Relaxed structures: P4mm PbTiO3(100) on R3m InGaZnO4(11-20)

3 cells of PbTiO3(100) on 1 of InGaZnO4(11-20), with [011] along [1-100]; the film is strained by +3.5% and −1.7% in the plane and +0.1% along its normal. The learned potential PET-MAD placed the film on the substrate, for up to three pairs of terminations. DFT then relaxed up to 6 Å on each side of the interface, with the rest of the substrate held and the rest of the film rigid, and the same atoms of each slab alone.

The interface (11 Ga, 11 In, 89 O, 15 Pb, 15 Ti and 11 Zn atoms), relaxed in r2SCAN+rVV10:
152
Lattice="5.7329 0 0 1.911 8.5737 0 0 0 50.4" pbc="T T F"
O 3.889 4.18 7.209
O 3.836 7.833 7.239
O 6.046 2.14 7.319
O 1.783 5.733 7.352
In 1.935 3.436 7.466
Ga 3.629 6.018 7.48
Zn 0.366 0.28 7.578
O 6.76 8.067 8.847
O 2.913 2 8.879
In 4.801 3.05 8.88
Zn 4.828 8.566 8.861
O 4.77 6.097 9.024
Ga 6.657 6.088 8.961
O 6.613 4.138 9.193
O 5.711 1.94 10.609
In 1.912 2.963 10.636
O 3.788 4.095 10.603
Ga 3.816 6.053 10.64
O 1.916 6.177 10.618
O 3.869 8.072 10.573
Zn 1.932 8.552 10.63
Zn 2.866 0.006 12.266
O 2.866 1.974 12.266
In 4.777 3.033 12.266
O 0.956 4.107 12.266
O 4.777 6.074 12.266
Ga 6.688 6.055 12.266
O 6.688 8.024 12.266
Zn 5.733 0.006 13.921
O 5.733 1.974 13.921
In 1.911 3.033 13.921
O 3.822 4.107 13.921
O 1.911 6.074 13.921
Ga 3.822 6.055 13.921
O 3.822 8.024 13.921
Zn 2.866 0.006 15.576
O 2.866 1.974 15.576
In 4.777 3.033 15.576
O 0.956 4.107 15.576
O 4.777 6.074 15.576
Ga 6.688 6.055 15.576
O 6.688 8.024 15.576
Zn 5.733 0.006 17.231
O 5.733 1.974 17.231
In 1.911 3.033 17.231
O 3.822 4.107 17.231
O 1.911 6.074 17.231
Ga 3.822 6.055 17.231
O 3.822 8.024 17.231
Zn 2.866 0.006 18.885
O 2.866 1.974 18.885
In 4.777 3.033 18.885
O 0.956 4.107 18.885
O 4.777 6.074 18.885
Ga 6.688 6.055 18.885
O 6.688 8.024 18.885
Zn 0.01 0.028 20.521
O 5.744 1.989 20.547
In 1.922 3.042 20.547
O 3.823 4.097 20.517
Ga 3.813 6.044 20.517
O 1.908 6.059 20.54
O 3.81 8.03 20.523
O 4.798 6.156 22.131
Zn 4.829 8.542 22.139
O 2.891 1.928 22.23
In 4.8 3.05 22.2
O 0.967 4.089 22.217
Ga 6.675 6.034 22.189
O 6.74 8.036 22.188
O 3.695 4.229 23.542
O 5.793 1.948 23.82
Ga 3.724 6.039 23.757
In 2 2.993 23.85
O 1.812 6.149 23.853
O 3.934 7.959 23.857
Zn 7.62 8.52 23.86
O 4.315 0.486 25.453
O 0.875 3.778 25.537
Ti 5.137 2.272 25.696
O 3.458 6.34 25.749
Ti 4.528 8.182 25.736
O 3.601 3.065 25.764
Ti 1.647 5.496 25.789
O 1.444 0.925 25.919
O 6.037 6.549 25.99
O 5.35 2.169 27.631
Pb 4.547 5.395 27.636
Pb 2.137 2.529 27.66
O 2.051 5.105 27.666
O 4.677 7.954 27.698
Pb 7.214 8.261 27.767
O 1.178 0.766 29.63
O 4.078 0.759 29.61
Ti 5.057 2.468 29.622
O 0.84 3.647 29.649
O 3.724 3.611 29.633
Ti 1.827 5.321 29.616
O 3.402 6.484 29.607
O 6.262 6.511 29.62
Ti 4.41 8.165 29.617
O 5.316 2.189 31.56
Pb 2.065 2.603 31.559
O 2.131 5.047 31.56
Pb 4.613 5.461 31.559
O 4.678 7.905 31.56
Pb 7.161 8.319 31.559
O 1.162 0.74 33.509
O 4.063 0.754 33.507
Ti 5.047 2.472 33.507
O 0.878 3.612 33.507
O 3.71 3.598 33.509
Ti 1.862 5.33 33.507
O 3.426 6.47 33.507
O 6.258 6.456 33.509
Ti 4.41 8.188 33.507
O 5.316 2.189 35.457
Pb 2.065 2.603 35.456
O 2.131 5.047 35.457
Pb 4.613 5.461 35.456
O 4.678 7.905 35.457
Pb 7.161 8.319 35.456
O 1.162 0.74 37.407
O 4.063 0.754 37.405
Ti 5.047 2.472 37.404
O 0.878 3.612 37.405
O 3.71 3.598 37.407
Ti 1.862 5.33 37.404
O 3.426 6.47 37.405
O 6.258 6.456 37.407
Ti 4.41 8.188 37.404
O 5.322 2.189 39.335
Pb 2.049 2.596 39.319
O 2.137 5.047 39.335
Pb 4.597 5.454 39.319
O 4.685 7.905 39.335
Pb 7.145 8.312 39.319
O 4.086 0.734 41.289
O 1.162 0.775 41.343
Ti 5.032 2.462 41.331
O 0.901 3.592 41.289
O 3.71 3.633 41.343
Ti 1.847 5.32 41.331
O 3.449 6.45 41.289
O 6.258 6.491 41.343
Ti 4.395 8.178 41.331
O 5.343 2.18 43.169
Pb 1.931 2.692 43.17
O 2.158 5.037 43.169
Pb 4.479 5.55 43.17
O 4.706 7.895 43.169
Pb 7.027 8.408 43.17

The strained slab of P4mm PbTiO3(100) alone (45 O, 15 Pb and 15 Ti atoms), relaxed in r2SCAN+rVV10:
75
Lattice="5.7329 0 0 1.911 8.5737 0 0 0 30.72" pbc="T T F"
O 4.072 0.773 6.6
O 0.888 3.63 6.603
O 3.441 6.488 6.601
O 1.236 0.744 6.804
Ti 5.089 2.436 6.831
O 3.785 3.602 6.803
Ti 1.91 5.289 6.831
O 6.341 6.457 6.806
Ti 4.451 8.153 6.83
Pb 2.148 2.51 8.505
Pb 4.701 5.368 8.495
Pb 7.244 8.223 8.495
O 5.332 2.211 8.635
O 2.152 5.066 8.635
O 4.697 7.927 8.634
O 1.223 0.755 10.587
O 4.092 0.756 10.583
Ti 5.082 2.449 10.615
O 0.909 3.612 10.581
O 3.77 3.612 10.589
Ti 1.899 5.308 10.615
O 3.456 6.471 10.583
O 6.32 6.47 10.587
Ti 4.445 8.165 10.615
O 5.358 2.175 12.526
Pb 2.107 2.589 12.525
O 2.173 5.032 12.526
Pb 4.655 5.447 12.525
O 4.721 7.89 12.526
Pb 7.203 8.305 12.525
O 1.205 0.726 14.476
O 4.105 0.74 14.473
Ti 5.09 2.458 14.473
O 0.92 3.598 14.473
O 3.753 3.584 14.476
Ti 1.905 5.316 14.473
O 6.301 6.442 14.476
O 3.468 6.455 14.473
Ti 4.453 8.173 14.473
O 5.358 2.175 16.424
Pb 2.107 2.589 16.423
O 2.173 5.032 16.424
Pb 4.655 5.447 16.423
O 4.721 7.89 16.424
Pb 7.203 8.305 16.423
O 1.205 0.726 18.373
O 4.105 0.74 18.371
Ti 5.09 2.458 18.371
O 0.92 3.598 18.371
O 3.753 3.584 18.373
Ti 1.905 5.316 18.371
O 6.301 6.442 18.373
O 3.468 6.455 18.371
Ti 4.453 8.173 18.371
O 5.364 2.175 20.301
Pb 2.091 2.582 20.285
O 2.179 5.033 20.301
Pb 4.639 5.439 20.285
O 4.727 7.891 20.301
Pb 7.187 8.297 20.285
O 4.128 0.72 22.255
O 1.204 0.761 22.309
Ti 5.074 2.448 22.298
O 0.943 3.577 22.255
O 3.752 3.619 22.309
Ti 1.889 5.306 22.298
O 3.491 6.435 22.255
O 6.3 6.477 22.309
Ti 4.437 8.164 22.298
O 5.385 2.165 24.136
Pb 1.973 2.678 24.136
O 2.2 5.023 24.136
Pb 4.521 5.536 24.136
O 4.748 7.881 24.136
Pb 7.069 8.393 24.136

The interface (11 Ga, 11 In, 89 O, 15 Pb, 15 Ti and 11 Zn atoms), relaxed in r2SCAN+rVV10:
152
Lattice="5.7329 0 0 1.911 8.5737 0 0 0 50.4" pbc="T T F"
O 3.889 4.18 7.081
O 3.836 7.833 7.111
O 6.046 2.14 7.191
O 1.783 5.733 7.224
In 1.935 3.436 7.339
Ga 3.629 6.018 7.352
Zn 0.366 0.28 7.45
O 6.76 8.067 8.72
Zn 4.828 8.566 8.733
O 2.913 2 8.751
In 4.801 3.05 8.752
Ga 6.657 6.088 8.833
O 4.77 6.097 8.896
O 6.613 4.138 9.065
O 3.869 8.072 10.445
O 5.711 1.94 10.482
In 1.912 2.963 10.508
O 3.788 4.095 10.475
Ga 3.816 6.053 10.513
O 1.916 6.177 10.49
Zn 1.932 8.552 10.502
Zn 2.866 0.006 12.138
O 2.866 1.974 12.138
In 4.777 3.033 12.138
O 0.956 4.107 12.138
O 4.777 6.074 12.138
Ga 6.688 6.055 12.138
O 6.688 8.024 12.138
Zn 5.733 0.006 13.793
O 5.733 1.974 13.793
In 1.911 3.033 13.793
O 3.822 4.107 13.793
O 1.911 6.074 13.793
Ga 3.822 6.055 13.793
O 3.822 8.024 13.793
Zn 2.866 0.006 15.448
O 2.866 1.974 15.448
In 4.777 3.033 15.448
O 0.956 4.107 15.448
O 4.777 6.074 15.448
Ga 6.688 6.055 15.448
O 6.688 8.024 15.448
Zn 5.733 0.006 17.103
O 5.733 1.974 17.103
In 1.911 3.033 17.103
O 3.822 4.107 17.103
O 1.911 6.074 17.103
Ga 3.822 6.055 17.103
O 3.822 8.024 17.103
Zn 2.866 0.006 18.758
O 2.866 1.974 18.758
In 4.777 3.033 18.758
O 0.956 4.107 18.758
O 4.777 6.074 18.758
Ga 6.688 6.055 18.758
O 6.688 8.024 18.758
O 5.721 1.938 20.387
In 1.913 2.984 20.387
O 3.8 4.105 20.401
Ga 3.826 6.057 20.423
O 1.915 6.152 20.406
O 3.835 8.039 20.412
Zn 7.636 8.546 20.435
O 0.922 4.119 21.9
In 4.8 3.033 22.043
Zn 2.829 0.022 22.08
O 2.886 2.003 22.13
O 4.782 6.075 22.067
Ga 6.675 6.076 22.053
O 6.668 8.045 22.158
O 5.922 2.07 23.634
In 1.946 3.334 23.606
O 1.896 5.774 23.632
O 3.681 7.939 23.611
Zn 5.689 0.136 23.748
O 3.944 4.101 23.723
Ga 3.789 6.019 23.746
Pb 4.944 2.864 25.625
O 4.247 6.228 25.648
O 4.888 0.245 25.66
O 1.573 3.429 25.723
Pb 2.443 0.054 25.77
Pb 1.428 5.914 25.991
Ti 5.16 0.179 27.624
Ti 1.926 3.043 27.642
O 0.411 1.827 27.658
O 3.261 1.904 27.669
O 5.69 4.723 27.681
O 2.85 4.778 27.668
Ti 4.382 5.914 27.658
O 2.664 7.576 27.658
O 5.49 7.57 27.688
Pb 2.381 0.073 29.598
O 4.841 0.439 29.589
Pb 4.901 2.908 29.575
O 1.641 3.314 29.586
O 4.169 6.165 29.603
Pb 1.687 5.782 29.66
Ti 5.096 0.17 31.53
O 3.248 1.902 31.533
O 6.08 1.888 31.53
Ti 1.911 3.028 31.53
O 2.895 4.746 31.53
O 5.796 4.76 31.533
Ti 4.459 5.886 31.53
O 2.611 7.618 31.533
O 5.443 7.604 31.53
Pb 2.345 0.039 33.48
O 4.828 0.453 33.481
Pb 4.894 2.897 33.48
O 1.643 3.311 33.481
Pb 1.708 5.755 33.48
O 4.191 6.169 33.481
Ti 5.096 0.17 35.428
O 3.248 1.902 35.43
O 6.08 1.888 35.428
Ti 1.911 3.028 35.428
O 2.895 4.746 35.428
O 5.796 4.76 35.43
Ti 4.459 5.886 35.428
O 2.611 7.618 35.43
O 5.443 7.604 35.428
Pb 2.345 0.039 37.378
O 4.828 0.453 37.379
Pb 4.894 2.897 37.378
O 1.643 3.311 37.379
Pb 1.708 5.755 37.378
O 4.191 6.169 37.379
Ti 5.102 0.181 39.291
O 3.227 1.879 39.311
O 6.086 1.879 39.315
Ti 1.917 3.038 39.291
O 2.901 4.737 39.315
O 5.775 4.737 39.311
Ti 4.465 5.896 39.291
O 2.59 7.595 39.311
O 5.449 7.595 39.315
O 4.851 0.42 41.268
O 1.666 3.278 41.268
O 4.214 6.136 41.268
Pb 2.3 0.113 41.412
Pb 4.848 2.971 41.412
Pb 1.663 5.829 41.412
Ti 5.101 0.183 43.072
O 3.224 1.875 43.102
Ti 1.916 3.041 43.072
O 5.772 4.733 43.102
Ti 4.464 5.899 43.072
O 2.587 7.591 43.102
O 6.126 1.841 43.315
O 2.942 4.699 43.315
O 5.489 7.557 43.315

The strained slab of P4mm PbTiO3(100) alone (45 O, 15 Pb and 15 Ti atoms), relaxed in r2SCAN+rVV10:
75
Lattice="5.7329 0 0 1.911 8.5737 0 0 0 30.72" pbc="T T F"
O 4.812 0.451 6.589
Pb 5.035 2.804 6.594
O 1.627 3.309 6.59
Pb 1.85 5.662 6.594
O 4.175 6.168 6.59
Pb 4.399 8.52 6.593
Ti 5.116 0.175 8.429
O 3.257 1.856 8.414
Ti 1.931 3.033 8.428
O 5.803 4.714 8.414
Ti 4.479 5.891 8.428
O 2.617 7.57 8.414
O 6.066 1.897 8.473
O 2.88 4.756 8.473
O 5.427 7.614 8.473
Pb 2.366 0.049 10.44
O 4.824 0.446 10.419
Pb 4.914 2.907 10.44
O 1.639 3.304 10.419
Pb 1.729 5.765 10.44
O 4.187 6.162 10.419
Ti 5.097 0.167 12.35
O 3.249 1.899 12.353
O 6.082 1.885 12.351
Ti 1.912 3.025 12.35
O 2.897 4.743 12.351
O 5.797 4.756 12.353
Ti 4.46 5.883 12.35
O 2.612 7.614 12.353
O 5.445 7.601 12.351
Pb 2.347 0.035 14.3
O 4.829 0.45 14.301
Pb 4.895 2.893 14.3
O 1.644 3.308 14.301
Pb 1.71 5.751 14.3
O 4.192 6.166 14.301
Ti 5.097 0.167 16.248
O 6.082 1.885 16.248
Ti 1.912 3.025 16.248
O 2.897 4.743 16.248
Ti 4.46 5.883 16.248
O 5.445 7.601 16.248
O 3.249 1.899 16.251
O 5.797 4.756 16.251
O 2.612 7.614 16.251
Pb 2.347 0.035 18.198
O 4.829 0.45 18.199
Pb 4.895 2.893 18.198
O 1.644 3.308 18.199
Pb 1.71 5.751 18.198
O 4.192 6.166 18.199
Ti 5.103 0.177 20.111
O 3.228 1.876 20.131
O 6.087 1.876 20.135
Ti 1.918 3.035 20.111
O 2.902 4.734 20.135
O 5.776 4.734 20.131
Ti 4.466 5.893 20.111
O 2.591 7.591 20.131
O 5.45 7.591 20.135
O 4.853 0.416 22.088
O 1.668 3.274 22.088
O 4.216 6.132 22.088
Pb 2.302 0.11 22.232
Pb 4.85 2.968 22.232
Pb 1.665 5.825 22.232
Ti 5.103 0.179 23.892
O 3.226 1.872 23.922
Ti 1.918 3.037 23.892
O 5.774 4.73 23.922
Ti 4.466 5.895 23.892
O 2.589 7.588 23.922
O 6.128 1.838 24.135
O 2.943 4.696 24.135
O 5.491 7.553 24.135
